Relaxed structures: amorphous SiO2/HfO2 with an oxide layer of 50% B and 50% Ho

Each slab has the added oxide between SiO2 below and HfO2 above. Learned potentials melted, quenched and relaxed it. DFT then relaxed only its middle, for up to 12 steps.

A slab (B4Hf24Ho4O108Si24), relaxed in r2SCAN:
164
Lattice="10.5 0 0 0 10.5 0 0 0 29" pbc="T T F"
O 2.996 5.014 5.117
O 5.366 3.873 5.518
O 5.246 6.572 5.458
Si 4.455 5.193 5.82
O 0.257 4.085 6.082
O 7.318 8.254 6.053
Si 1.819 4.564 6.185
O 7.016 1.911 6.257
O 10.146 8.079 6.407
Si 5.887 7.631 6.543
O 3.101 0.407 6.638
O 2.465 3.141 6.706
Si 5.922 2.995 6.778
O 1.563 6.036 6.848
O 4.772 8.794 6.796
Si 8.675 8.676 6.891
O 8.685 10.321 6.939
O 2.119 8.527 7.225
Si 8.118 1.306 7.291
Si 0.922 7.451 7.287
Si 3.167 1.871 7.386
O 9.255 2.443 7.402
Si 3.418 9.474 7.372
O 4.739 2.2 7.535
Si 10.026 3.853 7.535
O 4.248 5.209 7.478
O 6.521 4.073 7.869
O 9.201 5.213 7.936
O 6.17 6.789 7.916
O 8.483 7.932 8.316
Si 5.619 5.339 8.389
O 7.323 1.287 8.706
O 0.644 3.569 8.689
O 2.486 1.594 8.842
Si 9.276 6.598 8.835
O 0.328 7.123 8.781
O 3.622 9.763 8.974
Si 1.128 2.273 9.564
O 10.164 1.386 9.781
Si 8.522 1.039 9.946
O 5.162 5.468 9.895
O 8.453 6.091 10.127
O 5.699 8.939 10.282
O 8.361 9.932 10.308
Si 4.425 9.988 10.389
O 5.183 0.897 10.731
O 1.805 2.744 10.941
O 5.89 3.231 10.907
Si 7.045 9.254 11.094
O 7.892 1.803 11.209
Si 5.301 4.652 11.273
Si 6.269 1.801 11.589
Si 7.869 6.292 11.62
O 3.479 9.724 11.694
O 7.685 7.91 11.765
O 3.81 4.469 11.899
O 6.502 5.52 12.03
Si 2.55 3.43 12.221
O 6.881 10.222 12.372
O 9.144 5.878 12.527
O 1.414 4.08 13.076
O 6.111 2.133 13.175
O 3.193 2.27 13.162
B 9.904 6.693 13.295
Si 3.369 9.331 13.285
Ho 8.824 9.713 13.252
O 2.004 8.393 13.376
O 0.731 6.413 13.51
O 4.604 8.501 13.836
B 1.872 7.141 13.896
O 9.404 7.753 13.956
O 9.82 0.664 14.278
O 3.049 0.066 14.362
Si 3.184 1.665 14.651
O 2.682 6.47 14.743
Si 6.156 2.104 14.774
Ho 0.998 4.665 14.989
O 6.966 0.75 15.232
O 9.219 4.963 15.222
O 4.632 2.047 15.328
O 7.075 3.268 15.414
O 8.088 9.308 15.351
B 6.866 9.913 15.564
O 2.045 2.303 15.728
Ho 4.468 7.474 15.696
Hf 9.397 0.477 16.135
Si 8.45 3.845 16.09
O 5.798 5.948 16.192
Ho 9.242 7.313 16.151
O 5.877 9.286 16.206
O 9.502 2.588 16.377
O 0.01 9.255 16.393
O 0.58 6.205 16.453
O 8.045 4.587 17.537
Hf 1.266 2.568 17.665
O 8.035 0.165 17.768
O 2.513 4.386 17.752
O 7.569 7.571 17.849
O 0.247 0.774 17.941
O 2.227 7.625 18.01
O 4.962 7.692 18.041
Hf 6.296 5.875 18.052
O 5.129 0.516 18.166
O 0.071 4.039 18.25
Hf 0.846 9.187 18.213
O 10.126 7.551 18.316
Hf 6.278 9.397 18.303
O 5.525 3.873 18.439
Hf 1.035 5.898 18.353
O 2.591 2.225 19.141
B 6.077 2.893 19.239
O 2.508 9.674 19.317
O 7.381 2.56 19.413
Hf 8.937 0.59 19.538
Hf 8.927 4.116 19.501
Hf 3.627 4.218 19.465
Hf 3.608 7.643 19.534
Hf 3.829 0.611 19.579
Hf 8.643 7.525 19.657
O 7.635 5.774 19.767
O 2.463 5.858 19.872
O 4.918 5.893 19.859
O 7.638 9.347 19.872
O 10.164 5.8 20.049
O 10.219 9.505 19.954
O 9.929 2.323 20.058
O 5.053 2.397 20.086
O 4.949 9.291 20.075
O 3.749 0.621 21.7
O 9 0.621 21.689
O 3.751 4.099 21.698
O 9.001 4.098 21.691
O 3.763 7.609 21.695
O 9.014 7.609 21.686
O 1.03 0.612 21.896
O 6.278 0.611 21.895
O 1.031 4.105 21.896
O 6.279 4.105 21.895
O 1.041 7.608 21.886
O 6.289 7.609 21.883
Hf 5.162 2.358 22.186
Hf 10.414 2.357 22.179
Hf 5.175 5.857 22.177
Hf 10.427 5.856 22.172
Hf 5.174 9.359 22.179
Hf 10.427 9.358 22.171
Hf 2.504 0.609 23.287
Hf 7.757 0.61 23.278
Hf 2.506 4.104 23.286
Hf 7.757 4.104 23.279
Hf 2.512 7.607 23.279
Hf 7.764 7.607 23.271
O 3.808 5.857 23.65
O 9.059 5.856 23.641
O 9.059 9.361 23.64
O 1.357 2.357 23.709
O 3.8 2.36 23.668
O 6.609 2.359 23.707
O 9.051 2.359 23.658
O 1.367 5.861 23.703
O 6.619 5.862 23.699
O 1.367 9.354 23.702
O 3.808 9.36 23.651
O 6.62 9.356 23.701

A slab (B4Hf24Ho4O108Si24), relaxed in r2SCAN:
164
Lattice="10.5 0 0 0 10.5 0 0 0 29" pbc="T T F"
O 10.183 8.895 5.213
O 0.717 1.18 5.436
O 9.416 6.224 5.484
O 10.373 3.712 5.562
O 7.665 4.291 5.834
O 4.187 0.811 5.931
Si 0.645 10.102 5.908
O 5.076 3.48 5.976
Si 9.2 7.764 5.979
O 7.568 8.087 6.033
O 2.51 2.918 6.113
Si 9.216 4.729 6.138
O 2.205 9.547 6.064
Si 0.905 2.618 6.239
O 4.89 8.663 6.386
Si 3.995 2.358 6.505
O 5.842 6.102 6.544
Si 6.223 4.49 6.582
Si 3.746 9.859 6.605
Si 6.169 7.696 6.842
O 10.27 10.38 7.242
O 9.73 7.758 7.514
O 9.373 4.705 7.768
O 0.59 2.769 7.859
O 4.166 2.169 8.125
O 6.368 3.982 8.11
O 3.679 10.112 8.225
Si 9.988 9.17 8.255
O 6.127 0.39 8.407
O 6.428 7.874 8.465
Si 10.389 3.931 8.781
Si 4.596 0.791 8.888
O 0.977 9.071 8.876
O 8.571 9.499 8.933
O 0.983 4.982 9.277
Si 7.433 0.099 9.374
Si 6.031 4.374 9.644
O 5.427 5.868 9.71
O 7.969 1.548 9.878
Si 5.922 7.386 9.924
O 9.812 3.284 10.117
O 2.13 6.939 10.275
Si 1.349 8.378 10.315
O 4.461 0.873 10.456
O 4.903 3.535 10.454
O 7.385 4.109 10.477
O 4.729 8.333 10.456
Si 8.396 2.868 10.74
Si 1.515 5.487 10.703
O 6.891 9.879 10.715
O 7.025 7.249 11.112
O 2.391 9.298 11.13
O 0.011 8.181 11.21
O 2.547 4.381 11.267
Si 3.957 3.79 11.74
Si 3.799 8.773 11.698
O 0.408 5.725 11.864
Si 4.714 0.998 12.043
Si 7.324 10.335 12.198
O 8.513 2.638 12.305
O 6.27 1.065 12.514
O 3.906 2.337 12.493
Si 10.44 7.158 12.515
O 8.854 10.494 12.54
O 4.261 10.043 12.61
O 3.783 7.494 12.715
Si 7.332 7.468 12.675
O 4.555 4.877 12.792
O 8.857 7.073 12.93
O 6.979 9.009 13.17
Si 4.595 6.315 13.502
O 6.227 6.677 13.628
B 8.603 2.751 13.667
O 0.856 7.627 13.736
O 9.11 3.903 14.178
O 8.2 1.744 14.53
Ho 8.888 10.063 14.639
O 2.389 10.369 14.848
O 4.088 6.447 15.02
B 3.458 0.527 15.074
O 4.474 1.242 15.301
Ho 2.271 8.192 15.331
B 9.063 4.194 15.538
O 8.303 7.907 15.508
Ho 5.901 7.456 15.972
Ho 6.602 1.767 16.118
O 7.814 4.418 16.086
O 4.25 8.907 16.108
O 10.402 8.993 16.089
O 10.264 4.22 16.207
O 7.415 10.268 16.209
B 9.264 8.203 16.39
O 8.155 2.419 17.633
O 2.136 8.364 17.632
O 5.572 3.219 17.73
O 5.715 5.837 17.742
O 9.036 8.099 17.748
O 2.347 3.206 17.845
O 2.284 5.72 17.813
O 2.249 0.37 17.901
O 5.676 0.516 17.94
O 5.908 8.443 17.901
Hf 0.609 4.46 17.984
Hf 3.998 9.623 18.011
O 9.309 0.173 18.139
Hf 7.392 4.361 18.118
O 9.202 5.355 18.229
Hf 0.565 9.673 18.23
Hf 7.458 9.753 18.24
Hf 3.941 4.403 18.267
O 0.261 2.898 19.211
Hf 2.219 1.782 19.382
Hf 9.046 1.811 19.37
Hf 2.205 7.061 19.363
Hf 5.67 1.884 19.48
Hf 9.187 6.937 19.477
Hf 5.787 7.097 19.457
O 3.951 8.219 19.477
O 0.44 8.193 19.574
O 3.963 3.033 19.744
O 7.546 8.239 19.735
O 3.946 0.483 19.846
O 7.372 3.084 19.807
O 0.588 5.677 19.835
O 3.984 5.708 19.845
O 0.598 0.444 19.896
O 7.38 0.484 19.884
O 7.35 5.72 19.857
O 2.206 1.605 21.545
O 5.705 1.602 21.545
O 9.212 1.607 21.547
O 2.204 6.854 21.543
O 5.709 6.851 21.541
O 9.216 6.856 21.544
O 2.203 4.327 21.742
O 5.705 4.324 21.738
O 9.206 4.327 21.738
O 2.207 9.577 21.744
O 5.706 9.574 21.739
O 9.208 9.577 21.743
Hf 0.457 0.192 22.031
Hf 3.955 0.19 22.03
Hf 7.455 0.189 22.03
Hf 0.455 5.444 22.027
Hf 3.953 5.439 22.023
Hf 7.454 5.439 22.026
Hf 2.202 2.854 23.13
Hf 5.703 2.853 23.13
Hf 9.206 2.856 23.13
Hf 2.206 8.103 23.13
Hf 5.706 8.101 23.128
Hf 9.209 8.105 23.132
O 0.456 1.562 23.503
O 3.954 1.557 23.503
O 7.452 1.558 23.501
O 0.456 6.81 23.504
O 3.957 6.806 23.497
O 7.457 6.808 23.497
O 0.452 4.005 23.557
O 3.954 3.999 23.551
O 7.454 4 23.553
O 3.958 9.247 23.555
O 7.454 9.249 23.556
O 0.458 9.253 23.56

A slab (B4Hf24Ho4O108Si24), relaxed in r2SCAN:
164
Lattice="10.5 0 0 0 10.5 0 0 0 29" pbc="T T F"
O 1.71 0.561 5.213
O 2.025 3.406 5.34
O 2.77 6.049 5.602
O 9.518 6.581 5.592
O 8.828 3.955 5.651
O 4.935 7.755 5.715
O 2.35 8.626 5.72
O 10.242 9.147 5.686
Si 1.447 2 5.933
O 10.325 1.927 6.056
Si 1.227 9.735 6.056
O 7.623 1.511 6.161
Si 3.375 7.465 6.171
Si 2.111 4.739 6.316
O 7.717 8.217 6.267
Si 8.882 2.516 6.428
Si 9.522 5.212 6.435
Si 9.323 7.994 6.375
Si 6.15 8.318 6.687
O 0.576 4.932 6.815
O 5.924 9.937 6.779
Si 6.875 0.625 7.327
O 2.175 1.933 7.391
O 3.033 4.495 7.612
O 1.116 10.161 7.645
O 8.635 5.38 7.803
O 3.365 7.484 7.796
O 9.944 7.774 7.881
O 8.842 2.826 8.026
O 5.944 7.46 8.067
O 8.086 10.448 8.172
O 5.98 1.523 8.319
Si 1.67 0.915 8.543
Si 8.258 4.146 8.778
Si 4.543 7.228 8.886
O 6.67 3.954 9.001
O 0.159 1.235 9.189
Si 3.398 4.435 9.185
Si 9.207 0.43 9.368
Si 5.785 2.666 9.433
O 4.26 3.106 9.415
Si 10.116 8.049 9.437
O 4.298 5.757 9.514
O 2.755 0.587 9.659
O 9.571 9.47 9.933
O 1.15 8 10.004
O 4.5 8.312 10.069
O 2.176 4.233 10.235
O 9.035 4.264 10.163
O 9.297 6.959 10.309
O 8.441 1.197 10.555
O 6.135 2.213 10.937
Si 2.683 0.516 11.291
Si 1.342 8.446 11.565
Si 4.18 8.566 11.624
Si 7.491 1.79 11.731
Si 1.942 3.551 11.719
Si 9.366 4.066 11.723
O 1.419 10.068 11.721
O 2.526 2.014 11.826
O 4.002 10.185 11.806
O 0.333 3.448 11.913
Si 9.284 7.026 11.923
O 2.774 7.867 12.065
O 8.245 3.1 12.357
O 0.117 7.827 12.435
O 7.956 7.839 12.351
O 9.265 5.512 12.485
O 5.312 7.847 12.509
O 2.602 4.402 12.886
O 7.146 0.857 12.967
Si 6.693 7.809 13.325
O 6.76 6.489 14.318
O 6.598 8.994 14.405
Ho 2.785 5.1 14.826
Ho 7.136 0.434 14.971
O 8.88 7.309 15.022
O 9.454 0.068 15.147
B 7.923 6.32 15.076
O 0.685 1.744 15.521
B 0.198 0.472 15.584
O 4.599 4.689 15.821
O 1.439 6.562 15.826
O 3.65 7.468 15.862
O 5.106 0.003 16.042
O 7.997 5.327 15.986
O 1.574 3.812 16.222
Hf 9.597 8.667 16.249
Ho 5.59 8.337 16.285
O 0.877 9.954 16.261
B 1.455 2.479 16.424
B 2.443 7.273 16.434
O 7.78 9.427 16.773
O 2.022 1.849 17.549
Hf 4.895 4.745 17.673
Hf 4.575 0.562 17.838
O 6.197 6.643 17.827
O 9.631 6.991 17.753
O 2.185 7.482 17.782
O 4.508 2.671 17.939
Ho 0.994 5.398 17.937
Hf 8.093 5.528 17.946
O 6.548 1.206 18.022
O 9.777 1.367 18.134
O 9.885 9.421 18.169
O 3.056 4.89 18.334
Hf 1.075 0.127 18.415
O 6.784 4.069 18.401
O 9.53 4.265 18.382
O 5.53 9.237 18.408
Hf 8.152 0.144 18.51
O 2.993 9.907 18.544
Hf 3.003 3.109 19.532
Hf 6.106 2.607 19.601
Hf 10.019 2.742 19.605
Hf 6.29 7.827 19.563
Hf 9.813 7.972 19.618
Hf 2.65 8.1 19.607
O 1.15 3.898 19.651
O 7.975 9.148 19.814
O 8.046 6.569 19.914
O 4.506 1.317 20.02
O 1.08 1.399 20.036
O 0.995 6.704 19.977
O 4.462 7.119 20.039
O 0.978 9.224 19.956
O 8.047 1.659 20.061
O 4.692 4.012 20.073
O 2.778 2.597 21.703
O 6.278 2.604 21.708
O 9.772 2.601 21.697
O 2.786 7.845 21.698
O 9.777 7.847 21.693
O 6.293 7.852 21.702
O 2.785 0.07 21.89
O 6.283 0.074 21.898
O 9.779 0.073 21.887
O 2.783 5.318 21.899
O 6.282 5.324 21.905
O 9.782 5.318 21.895
Hf 1.031 1.185 22.176
Hf 4.533 1.188 22.189
Hf 8.031 1.192 22.182
Hf 1.032 6.431 22.18
Hf 4.533 6.436 22.188
Hf 8.035 6.44 22.184
Hf 2.779 3.847 23.291
Hf 9.778 3.848 23.287
Hf 6.28 3.854 23.295
Hf 2.784 9.099 23.281
Hf 6.288 9.102 23.287
Hf 9.783 9.101 23.277
O 1.032 7.804 23.646
O 1.023 2.551 23.652
O 4.526 2.554 23.665
O 8.031 2.559 23.66
O 1.03 4.995 23.714
O 4.527 4.997 23.719
O 8.032 5.002 23.716
O 4.538 7.805 23.657
O 8.043 7.808 23.659
O 1.034 10.245 23.702
O 4.533 10.245 23.711
O 8.036 10.252 23.709

A slab (B4Hf24Ho4O108Si24), relaxed in r2SCAN:
164
Lattice="10.5 0 0 0 10.5 0 0 0 29" pbc="T T F"
O 8.546 9.016 5.428
O 9.991 1.163 5.625
O 8.214 6.169 5.657
O 1.482 3.083 6.053
O 9.409 3.753 6.07
Si 7.879 7.685 6.191
Si 9.007 10.452 6.179
O 6.736 4.058 6.253
O 2.165 5.665 6.336
O 6.249 7.796 6.346
O 7.59 0.715 6.396
Si 10.462 2.546 6.414
Si 8.198 4.75 6.5
O 3.49 7.952 6.64
O 4.088 3.887 6.673
Si 2.477 4.132 6.821
O 5.176 10.099 6.862
Si 4.969 8.501 7.084
Si 2.273 7.023 7.235
Si 5.566 3.624 7.302
O 0.841 7.789 7.284
Si 6.334 0.602 7.414
O 9.816 9.944 7.504
O 5.664 2.043 7.614
O 8.616 7.689 7.629
O 10.492 2.224 7.996
Si 10.016 8.405 8.005
O 8.33 4.993 8.117
O 2.137 4.033 8.406
O 5.89 4.426 8.701
O 4.992 8.235 8.673
O 6.987 0.029 8.779
O 2.608 6.528 8.759
Si 7.31 4.896 9.381
O 1.409 0.808 9.454
Si 0.125 1.747 9.495
Si 2.496 5.126 9.539
O 10.439 8.296 9.604
O 9.15 1.319 10.007
O 3.281 9.763 9.974
O 7.889 3.67 10.248
Si 4.455 8.676 10.155
O 3.732 4.542 10.384
O 7.204 6.137 10.41
Si 6.853 10.365 10.367
Si 2.568 0.592 10.582
O 0.376 2.896 10.604
O 1.253 5.241 10.582
O 3.579 1.898 10.726
O 8.159 9.564 10.848
Si 8.128 2.224 10.887
O 5.625 9.502 10.895
O 6.783 1.353 11.001
Si 0.157 7.812 11.147
O 4.084 7.464 11.169
O 9.616 6.555 11.343
Si 3.767 3.334 11.497
Si 0.94 4.001 11.557
Si 8.076 6.37 11.767
O 1.598 7.486 11.791
O 1.803 0.368 11.938
O 2.296 3.569 12.328
O 10.111 8.909 12.273
O 8.688 2.523 12.372
Si 8.496 9.172 12.369
O 4.972 3.573 12.496
Si 3.109 7.397 12.509
O 7.636 7.709 12.575
O 7.924 5.095 12.785
O 10.472 4.351 12.869
Si 8.9 3.863 13.205
O 3.302 6.004 13.374
O 3.27 8.66 13.47
O 8.007 10.036 13.563
Ho 1.732 10.069 13.806
O 4.102 1.217 14.407
Ho 5.146 4.514 14.406
Ho 1.666 4.881 14.472
O 1.819 1.553 14.638
B 3.032 2.105 14.659
O 8.598 3.477 14.735
Ho 7.041 8.553 14.839
O 3.26 3.467 14.883
B 5.302 1.262 15.083
O 9.036 7.74 15.058
O 6.002 6.54 15.284
B 10.333 7.934 15.266
O 5.814 2.548 15.384
O 0.731 6.813 15.399
O 5.873 0.042 15.454
O 0.401 9.229 15.51
O 0.249 3.65 15.637
B 9.489 3.113 15.71
O 9.274 2.39 16.857
O 4.688 4.811 16.995
O 7.313 8.603 17.085
O 4.426 1.327 17.244
O 2.038 4.839 17.153
O 7.166 4.712 17.276
Hf 5.916 6.478 17.271
O 2.17 8.34 17.308
O 4.863 8.326 17.305
Hf 0.968 6.602 17.449
O 1.487 1.33 17.479
O 6.992 1.356 17.483
Hf 5.809 3.026 17.466
Hf 0.778 9.867 17.492
Hf 5.763 10.189 17.538
Hf 0.604 3.258 17.691
O 10.066 5.211 17.894
O 10.169 8.015 18.041
O 9.557 10.364 18.405
Hf 3.395 4.828 18.749
Hf 8.389 8.545 18.746
Hf 3.15 1.337 18.788
Hf 8.461 1.489 18.778
Hf 8.397 4.748 18.833
Hf 3.478 8.297 18.832
O 4.434 3.097 18.987
O 4.566 6.486 18.957
O 7.459 6.66 19.078
O 4.39 10.133 19.076
O 9.717 3.062 19.209
O 1.998 6.558 19.245
O 7.115 3.132 19.276
O 1.951 3.185 19.252
O 1.881 10.025 19.258
O 7.141 10.11 19.289
O 3.086 1.356 20.917
O 8.338 1.358 20.926
O 3.085 4.86 20.919
O 8.335 4.861 20.926
O 3.087 8.358 20.918
O 8.338 8.357 20.925
O 0.559 1.363 21.117
O 5.811 1.365 21.117
O 0.557 4.862 21.114
O 5.81 4.864 21.117
O 0.56 8.362 21.116
O 5.811 8.364 21.119
Hf 1.673 3.114 21.402
Hf 6.925 3.114 21.409
Hf 1.674 6.612 21.402
Hf 6.925 6.613 21.411
Hf 1.675 10.112 21.403
Hf 6.926 10.114 21.41
Hf 4.338 1.362 22.503
Hf 9.59 1.362 22.509
Hf 4.338 4.862 22.503
Hf 9.59 4.862 22.508
Hf 4.338 8.362 22.504
Hf 9.59 8.362 22.508
O 0.236 3.113 22.93
O 3.043 3.111 22.873
O 5.484 3.113 22.93
O 8.295 3.114 22.882
O 0.238 6.611 22.929
O 3.045 6.614 22.874
O 5.485 6.612 22.931
O 8.296 6.614 22.884
O 0.237 10.114 22.929
O 3.045 10.11 22.875
O 5.485 10.115 22.93
O 8.296 10.11 22.883

A slab (B4Hf24Ho4O108Si24), relaxed in r2SCAN:
164
Lattice="10.5 0 0 0 10.5 0 0 0 29" pbc="T T F"
O 1.194 2.421 5.249
O 9.444 0.815 5.609
O 1.853 4.984 5.632
O 3.773 2.955 5.675
O 1.628 7.661 5.727
O 5.391 8.342 5.883
O 7.312 9.922 5.908
O 5.031 0.62 6.023
Si 2.246 3.444 5.967
O 3.962 6.274 5.953
O 1.341 10.381 6.028
Si 0.433 1.247 6.071
O 9.752 8.802 6.198
Si 2.404 6.354 6.322
O 6.418 5.698 6.454
Si 0.856 8.887 6.465
Si 5.823 9.786 6.497
Si 8.786 10.09 6.461
Si 4.861 2.137 6.582
O 6.269 3.005 6.593
Si 5.295 6.881 6.597
Si 6.443 4.4 7.446
O 0.125 1.775 7.574
O 2.088 3.343 7.566
O 2.34 6.485 7.951
O 4.353 1.982 8.133
O 1.108 8.76 8.063
O 5.719 9.681 8.126
O 8.699 10.322 8.076
O 5.27 7.155 8.199
O 5.158 4.375 8.442
O 7.704 4.504 8.477
Si 0.986 2.712 8.555
Si 1.553 7.498 8.965
Si 5.941 8.342 9.054
O 0.121 3.906 9.202
Si 4.742 3.05 9.305
O 7.526 8.301 9.341
Si 8.976 4.123 9.546
Si 8.368 9.713 9.55
O 1.357 1.628 9.67
O 0.282 6.884 9.712
O 2.566 8.112 10.046
O 7.306 0.321 10.118
O 8.549 2.696 10.171
O 5.931 2.545 10.282
O 3.505 3.377 10.304
O 5.165 8.392 10.466
O 9.495 9.494 10.645
Si 7.313 1.806 10.701
O 9.152 5.232 10.739
O 3.244 0.584 11.005
Si 1.76 1.224 11.135
Si 10.465 6.143 11.121
Si 3.754 7.975 11.102
O 1.346 5.309 11.479
B 3.066 3.41 11.587
O 3.745 6.511 11.72
O 2.01 2.62 11.995
O 0.799 0.541 12.217
O 7.539 1.653 12.323
O 5.455 0.233 12.366
O 10.252 7.105 12.412
O 3.454 8.944 12.36
Si 3.888 10.498 12.37
Si 2.63 5.616 12.452
O 3.498 4.235 12.569
Ho 10.008 9.368 12.699
Si 6.713 0.625 13.266
O 7.647 9.738 13.469
O 3.157 0.646 13.65
O 2.069 6.089 13.861
Ho 1.365 1.85 14.168
O 1.249 8.689 14.235
O 6.257 1.416 14.609
O 9.083 2.973 14.632
Hf 0.415 6.844 14.646
O 9.338 8.23 14.643
O 4.725 9.16 14.643
O 9.999 0.787 14.712
Si 7.801 8.605 14.712
O 9.356 5.321 14.835
O 6.997 7.164 14.83
B 9.899 4.053 14.867
Hf 2.827 9.54 15.025
O 0.721 3.813 15.11
O 4.609 6.143 15.09
B 9.157 1.697 15.193
B 3.99 5.073 15.316
O 3.397 4 15.61
O 6.758 3.808 15.834
O 2.186 0.712 15.976
Si 6.7 2.216 15.962
O 7.145 9.304 15.963
Hf 7.484 5.604 16.136
Hf 5.319 7.989 16.059
O 8.208 1.507 16.223
O 3.224 8.245 16.548
O 0.972 6.404 16.561
Ho 1.793 4.205 17.179
O 5.902 1.797 17.313
O 5.985 6.301 17.364
O 8.84 5.747 17.488
O 0.465 2.374 17.612
O 5.41 9.221 17.637
O 1.13 9.448 17.898
Ho 7.309 10.338 17.861
Hf 1.914 0.961 17.971
Hf 1.97 7.489 17.972
O 3.119 5.693 18.107
O 3.115 2.696 18.153
O 8.577 8.675 18.435
O 3.508 0.456 19.106
O 8.881 0.721 19.05
Hf 4.829 2.21 19.062
Hf 4.859 6.019 19.106
Hf 10.089 9.441 19.244
Hf 9.825 2.42 19.284
Hf 9.59 5.601 19.306
O 0.63 4.348 19.438
O 3.372 7.759 19.408
Hf 4.601 9.301 19.385
O 8.563 3.946 19.513
O 5.476 4.111 19.555
O 0.476 7.462 19.564
O 6.003 0.546 19.709
O 0.797 0.794 19.758
O 5.934 7.622 19.811
O 4.772 2.381 21.372
O 10.022 2.382 21.37
O 4.771 5.883 21.37
O 10.021 5.884 21.369
O 4.771 9.381 21.369
O 10.021 9.384 21.368
O 2.05 2.375 21.566
O 7.299 2.376 21.567
O 2.05 5.873 21.566
O 7.3 5.874 21.568
O 2.049 9.375 21.566
O 7.299 9.375 21.565
Hf 0.936 0.625 21.855
Hf 6.186 0.624 21.854
Hf 0.937 4.125 21.854
Hf 6.187 4.126 21.855
Hf 0.937 7.625 21.852
Hf 6.187 7.625 21.854
Hf 3.522 2.374 22.956
Hf 8.773 2.375 22.956
Hf 3.522 5.874 22.955
Hf 8.773 5.875 22.954
Hf 3.523 9.373 22.954
Hf 8.773 9.375 22.954
O 4.818 0.626 23.326
O 10.068 0.63 23.328
O 4.817 4.129 23.327
O 10.068 4.13 23.324
O 4.818 7.629 23.327
O 10.068 7.63 23.325
O 2.377 0.624 23.38
O 7.627 0.625 23.378
O 2.377 4.123 23.38
O 7.627 4.125 23.383
O 2.377 7.623 23.378
O 7.628 7.625 23.38

A slab (B4Hf24Ho4O108Si24), relaxed in r2SCAN:
164
Lattice="10.5 0 0 0 10.5 0 0 0 29" pbc="T T F"
O 4.05 3.231 5.455
O 6.595 4.036 5.528
O 1.349 4.02 5.708
O 7.47 6.649 5.718
O 6.12 1.372 5.865
O 3.249 5.728 5.938
O 5.039 7.69 5.873
Si 5.555 2.891 6.04
O 9.084 4.483 6.127
O 6.96 9.418 6.075
Si 2.902 4.169 6.188
Si 7.578 5.099 6.292
Si 6.583 7.89 6.355
O 8.576 0.774 6.547
Si 0.034 3.964 6.692
Si 3.808 7.034 6.702
Si 7.029 0.372 6.801
O 2.605 8.134 6.812
O 0.534 10.145 7.044
O 0.008 2.388 7.08
Si 9.966 0.881 7.357
O 5.448 2.96 7.646
Si 1.488 8.949 7.698
O 2.979 3.756 7.779
O 6.995 5.216 7.828
O 0.316 5.029 7.884
O 6.71 7.757 7.979
O 4.504 6.445 8.076
O 0.514 7.755 8.254
O 6.599 0.377 8.426
Si 6.077 6.374 8.546
Si 4.164 3.02 8.603
O 2.411 9.719 8.784
O 9.461 0.794 8.886
Si 0.559 6.25 8.895
O 3.743 1.508 9.012
O 2.126 6.05 9.364
O 1.303 1.523 9.616
Si 2.597 0.582 9.658
Si 6.452 0.361 10.043
Si 10.267 1.64 10.045
O 4.525 3.71 10.017
O 6.133 6.535 10.127
O 9.924 3.213 10.192
O 10.1 5.858 10.169
O 6.327 1.923 10.536
O 5.237 9.975 10.676
O 7.764 10.266 10.782
Si 2.402 5.808 10.937
Si 10.377 4.503 11.097
O 2.896 0.273 11.215
Si 5.54 3.164 11.172
O 1.518 4.499 11.382
O 10.019 0.913 11.459
O 3.944 5.75 11.459
Si 5.553 5.966 11.505
O 6.406 4.507 11.555
O 1.702 7.102 11.594
Si 4.157 10.027 11.92
Si 8.676 0.229 12.019
O 9.651 4.48 12.526
O 3.627 8.584 12.45
O 4.844 2.811 12.596
O 6.014 6.762 12.812
O 7.835 1.348 12.871
Si 2.246 7.845 12.919
O 9.047 9.515 12.976
O 4.732 0.214 13.249
O 1.062 8.861 13.345
Ho 7.91 5.519 13.43
O 9.665 6.951 13.434
Si 10.03 8.467 13.749
O 2.581 6.729 14.024
Si 5.322 3.138 14.118
B 7.756 1.686 14.175
O 5.898 4.598 14.288
Ho 0.262 5.249 14.637
O 6.465 2.03 14.656
Ho 4.684 6.543 14.717
O 8.763 1.672 15.062
Hf 5.408 10.471 15.12
O 4.119 2.812 15.18
O 8.798 5.077 15.214
O 9.792 8.749 15.324
O 7.272 9.887 15.307
O 5.02 8.617 15.509
O 1.071 0.398 15.677
Hf 9.389 0.027 15.973
O 3.62 5.043 16.048
O 1.139 3.703 16.052
O 1.963 8.73 16.148
B 3.775 3.728 16.169
O 1.038 6.504 16.343
O 6.209 6.543 16.325
B 1.919 10.055 16.388
B 1.919 7.493 16.692
Hf 6.747 8.454 16.884
O 5.337 0.451 17.086
Hf 1.457 2.02 17.11
O 2.679 0.238 17.329
O 3.283 3.2 17.391
O 5.828 3.618 17.472
O 10.237 1.043 17.635
O 8.405 3.655 17.57
Hf 7.102 5.27 17.65
O 2.831 7.042 17.631
O 8.199 7.163 17.602
O 8.131 10.198 17.567
Hf 1.84 5.038 17.695
Ho 7.069 1.836 17.751
O 5.516 8.565 18.431
O 0.938 3.231 18.601
O 0.147 8.834 18.677
O 0.216 5.597 18.75
Hf 4.213 0.174 18.937
O 5.577 5.564 19.016
Hf 4.552 3.495 19.096
Hf 9.577 3.733 19.131
Hf 4.247 7.154 19.113
Hf 9.532 7.236 19.077
Hf 9.469 10.368 19.156
O 5.624 1.752 19.332
O 3.063 5.181 19.43
O 3.124 1.794 19.529
O 8.536 1.849 19.555
O 8.287 5.349 19.55
O 3.267 8.931 19.625
O 8.278 8.822 19.69
O 4.28 0.094 21.225
O 9.529 0.095 21.218
O 4.278 3.591 21.225
O 9.527 3.592 21.22
O 4.275 7.089 21.219
O 9.525 7.09 21.213
O 1.75 0.094 21.419
O 6.997 0.09 21.415
O 1.748 3.592 21.419
O 6.997 3.589 21.418
O 1.744 7.092 21.408
O 6.995 7.091 21.408
Hf 2.864 1.843 21.709
Hf 8.113 1.841 21.702
Hf 2.861 5.343 21.703
Hf 8.111 5.341 21.697
Hf 2.861 8.841 21.701
Hf 8.111 8.84 21.695
Hf 0.275 0.09 22.806
Hf 5.526 0.088 22.81
Hf 0.273 3.591 22.808
Hf 5.525 3.59 22.811
Hf 0.272 7.091 22.8
Hf 5.524 7.089 22.803
O 1.418 1.842 23.233
O 4.227 1.844 23.189
O 6.67 1.838 23.229
O 9.476 1.843 23.18
O 1.417 5.344 23.227
O 4.226 5.344 23.18
O 6.669 5.342 23.225
O 9.474 5.346 23.176
O 1.419 8.838 23.225
O 4.228 8.839 23.175
O 6.671 8.837 23.225
O 9.476 8.842 23.17
